Relaxed surfaces of ZrAl2Ga2C4 (P-3m1)

Miller indices refer to the conventional cell with roughly a = 3.4 Å, c = 22.5 Å. A slab's termination, or an adsorbate's site, needn't be the most stable one. Unless it was free, the lattice is the bulk crystal's, which may come from another functional.

A (0001) slab (4 Al, 8 C, 4 Ga and 2 Zr atoms), relaxed in r2SCAN with the first 10 atoms held:
18
Lattice="3.3383 0 0 -1.6691 2.891 0 0 0 35.5946" pbc="T T F"
Zr 1.669 0.964 12.066
C 0 0 13.415
Zr 0 1.927 14.764
C 1.669 0.964 16.196
Al 0 0 17.051
C 0 0 19.039
Ga 1.669 0.964 19.33
Ga 0 0 21.41
C 1.669 0.964 21.82
Al 1.669 0.964 23.759
Ga 0 1.927 7.526
C 0 0 7.777
Al 0 0 9.77
C 0 1.927 10.647
C 0 0 24.763
Al 0 1.927 25.751
C 0 1.927 27.71
Ga 0 0 27.978

A (0001) slab (4 Al, 8 C, 4 Ga and 2 Zr atoms), relaxed in RPBE with the first 14 atoms held:
18
Lattice="3.3747 0 0 -1.6874 2.9226 0 0 0 35.8452" pbc="T T F"
Ga 0 0 6.373
C 1.687 0.974 6.643
Al 1.687 0.974 8.63
C 0 0 9.638
Al 0 1.948 10.646
C 0 1.948 12.612
Ga 0 0 13.025
Ga 0 1.948 15.207
C 0 0 15.486
Al 0 0 17.505
C 0 1.948 18.36
Zr 1.687 0.974 19.802
C 0 0 21.151
Zr 0 1.948 22.501
C 1.687 0.974 23.926
Al 0 0 24.804
C 0 0 26.826
Ga 1.687 0.974 27.08

A (0001) slab with H added as an adsorbate (12 Al, 24 C, 12 Ga, 1 H and 6 Zr atoms), relaxed in RPBE with the first 42 atoms held:
55
Lattice="0 5.8452 0 -5.0621 2.9226 0 0 0 35.8452" pbc="T T F"
Ga 0 0 6.373
Ga -1.687 2.923 6.373
Ga -3.375 5.845 6.373
C -1.687 0.974 6.643
C -3.375 3.897 6.643
C 0 3.897 6.643
Al -1.687 0.974 8.63
Al -3.375 3.897 8.63
Al 0 3.897 8.63
C 0 0 9.638
C -1.687 2.923 9.638
C -3.375 5.845 9.638
Al -3.375 1.948 10.646
Al 0 1.948 10.646
Al -1.687 4.871 10.646
C -3.375 1.948 12.612
C 0 1.948 12.612
C -1.687 4.871 12.612
Ga 0 0 13.025
Ga -1.687 2.923 13.025
Ga -3.375 5.845 13.025
Ga -3.375 1.948 15.207
Ga 0 1.948 15.207
Ga -1.687 4.871 15.207
C 0 0 15.486
C -1.687 2.923 15.486
C -3.375 5.845 15.486
Al 0 0 17.505
Al -1.687 2.923 17.505
Al -3.375 5.845 17.505
C -3.375 1.948 18.36
C 0 1.948 18.36
C -1.687 4.871 18.36
Zr -1.687 0.974 19.802
Zr -3.375 3.897 19.802
Zr 0 3.897 19.802
C 0 0 21.151
C -1.687 2.923 21.151
C -3.375 5.845 21.151
Zr -3.375 1.948 22.501
Zr 0 1.948 22.501
Zr -1.687 4.871 22.501
C -1.668 0.963 23.995
C -3.394 3.886 23.995
C 0 3.919 23.995
Al -5.061 2.922 24.803
Al -1.688 2.923 24.773
Al -3.375 5.845 24.773
C -1.689 2.923 26.797
C -3.376 5.847 26.797
C -0.001 0.001 26.942
Ga -1.757 1.014 26.964
Ga -0.002 3.817 26.966
Ga -3.307 3.938 26.966
H -5.055 2.919 28.057
